Relaxed surfaces of SrBeF4 (I41/amd)

Miller indices refer to the conventional cell with roughly a = 7.1 Å, c = 6.5 Å. A slab's termination, or an adsorbate's site, needn't be the most stable one. Unless it was free, the lattice is the bulk crystal's, which may come from another functional.

A (101) slab (6 Be, 24 F and 6 Sr atoms), relaxed in r2SCAN:
36
Lattice="6.0061 0 0 -1.6482 5.7756 0 0 0 28.4573" pbc="T T F"
Sr 1.582 1.072 7.946
F 3.339 2.679 8.017
F -1.129 4.717 8.017
F 1.727 5.495 8.644
F -0.216 2.429 8.736
Be 4.496 3.405 8.73
Be 1.523 5.649 10.142
F 1.904 0.829 10.279
F 4.248 3.593 10.291
F 4.396 0.5 10.869
F 1.256 4.299 10.869
Sr 0.097 2.192 11.273
Sr 3.17 4.406 12.446
F 0.551 0.309 12.905
F 2.033 2.273 12.905
F 5.035 2.999 13.306
F 1.396 5.745 13.543
Be 1.8 0.908 13.614
Be 4.793 3.182 14.843
F 3.549 4.12 14.914
F 1.558 1.091 15.151
F 4.56 1.816 15.553
F 0.036 3.78 15.553
Sr 1.774 5.459 16.012
Sr 0.489 1.897 17.184
F 2.197 3.589 17.589
F 3.688 5.566 17.589
F 2.345 0.496 18.166
F 4.689 3.26 18.178
Be 3.422 4.216 18.315
Be 2.097 0.684 19.727
F 0.803 1.66 19.721
F 3.218 4.37 19.814
F 3.253 1.411 20.441
F 0.067 5.148 20.441
Sr 5.011 3.017 20.512

A (112) slab (8 Be, 32 F and 8 Sr atoms), relaxed in r2SCAN:
48
Lattice="6.0061 0 0 0 10.2322 0 0 0 26.2574" pbc="T T F"
F 2.803 0.569 7.897
F 5.806 9.663 7.897
F 0.435 3.053 8.717
F 3.438 7.179 8.717
Sr 4.761 1.189 8.895
Sr 1.758 9.043 8.895
F 2.962 3.01 9.506
Be 1.567 3.511 9.485
Be 4.57 6.721 9.485
F 5.965 7.222 9.506
F 0.695 0.417 10.496
F 1.422 4.605 10.508
F 4.425 5.627 10.508
F 3.698 9.815 10.496
F 5.189 2.159 11.35
F 2.186 8.073 11.35
Be 0.398 1.267 11.725
Be 3.401 8.966 11.725
Sr 3.497 3.805 11.858
Sr 0.494 6.427 11.858
F 1.644 2.181 12.107
F 4.647 8.051 12.107
F 0.15 0.43 13.031
F 3.153 9.802 13.031
F 5.381 4.686 13.227
F 2.378 5.546 13.227
F 3.887 2.935 14.151
F 0.884 7.297 14.151
Sr 2.034 1.311 14.399
Sr 5.037 8.921 14.399
Be 5.134 3.849 14.532
Be 2.13 6.383 14.532
F 0.342 2.957 14.907
F 3.345 7.276 14.907
F 4.11 0.511 15.749
F 1.107 9.721 15.749
F 4.836 4.699 15.762
F 1.833 5.533 15.762
Be 3.964 1.605 16.772
F 2.569 2.106 16.752
F 5.573 8.126 16.752
Be 0.961 8.627 16.772
Sr 0.77 3.927 17.362
Sr 3.773 6.305 17.362
F 5.096 2.063 17.541
F 2.093 8.169 17.541
F 2.728 4.547 18.36
F 5.731 5.685 18.36
